Relaxed structures: Fm-3m YSb(100) on P63/mmc Zr(10-11)

3 cells of YSb(100) on 3 of Zr(10-11), with [001] along [2-1-1-3]; the film is strained by +2.2% and −3.3% in the plane and +0.4% along its normal. The learned potential PET-MAD placed the film on the substrate, for up to three pairs of terminations. DFT then relaxed up to 6 Å on each side of the interface, with the rest of the substrate held and the rest of the film rigid, and the same atoms of each slab alone.

The interface (12 Sb, 12 Y and 30 Zr atoms), relaxed in r2SCAN+rVV10:
54
Lattice="1.6182 5.8546 0 -9.709 0 0 0 0 35.84" pbc="T T F"
Zr -6.479 1.281 6.947
Zr -3.242 1.281 6.947
Zr -0.006 1.281 6.947
Zr -6.483 4.511 7.335
Zr -3.246 4.511 7.335
Zr -0.01 4.511 7.335
Zr -8.083 2.523 9.217
Zr -4.847 2.523 9.217
Zr -1.61 2.523 9.217
Zr -8.092 5.689 9.709
Zr -4.856 5.689 9.709
Zr -1.62 5.689 9.709
Zr -6.473 3.852 11.74
Zr -3.236 3.852 11.74
Zr 0 3.852 11.74
Zr -8.091 1.148 12.15
Zr -4.854 1.148 12.15
Zr -1.618 1.148 12.15
Zr -8.104 5.214 14.153
Zr -1.708 5.162 14.245
Zr -4.961 5.245 14.339
Zr -3.206 2.423 14.526
Zr 0.077 2.49 14.536
Zr -6.382 2.504 14.62
Zr -1.637 0.612 16.557
Zr -4.874 0.565 16.799
Zr -7.377 4.267 16.92
Zr -8.149 1.302 16.956
Zr -4.301 3.618 16.981
Zr -1.126 3.577 16.962
Sb -3.067 1.781 19.106
Sb -5.293 5.452 19.17
Sb 0.698 3.418 19.355
Y -0.224 0.531 19.699
Y -6.086 2.504 19.738
Y -2.255 4.724 19.745
Y -3.112 1.587 22.6
Y 0.649 3.507 22.592
Y -5.285 5.461 22.603
Sb -0.16 0.582 22.678
Sb -6.087 2.533 22.689
Sb -2.32 4.51 22.696
Sb -3.124 1.563 25.681
Sb 0.651 3.515 25.681
Sb -5.282 5.466 25.681
Y -0.157 0.585 25.762
Y -6.09 2.537 25.762
Y -2.315 4.488 25.762
Y -3.128 1.562 28.672
Y 0.648 3.513 28.672
Y -5.286 5.465 28.672
Sb -0.158 0.586 28.934
Sb -6.091 2.537 28.934
Sb -2.316 4.489 28.934

The strained slab of Fm-3m YSb(100) alone (12 Sb and 12 Y atoms), relaxed in r2SCAN+rVV10:
24
Lattice="1.6182 5.8546 0 -9.709 0 0 0 0 23.04" pbc="T T F"
Sb -3.132 1.507 6.763
Sb 0.644 3.459 6.763
Sb -5.289 5.41 6.763
Y -0.166 0.531 7.004
Y -6.099 2.483 7.004
Y -2.323 4.434 7.004
Y -3.133 1.506 9.922
Y 0.643 3.457 9.922
Y -5.29 5.409 9.922
Sb -0.166 0.53 10.013
Sb -6.099 2.482 10.013
Sb -2.324 4.433 10.013
Sb -3.135 1.504 13.023
Sb 0.641 3.456 13.023
Sb -5.292 5.407 13.023
Y -0.168 0.526 13.104
Y -6.101 2.478 13.104
Y -2.325 4.429 13.104
Y -3.139 1.503 16.015
Y 0.637 3.455 16.015
Y -5.296 5.406 16.015
Sb -0.169 0.527 16.277
Sb -6.102 2.479 16.277
Sb -2.326 4.43 16.277
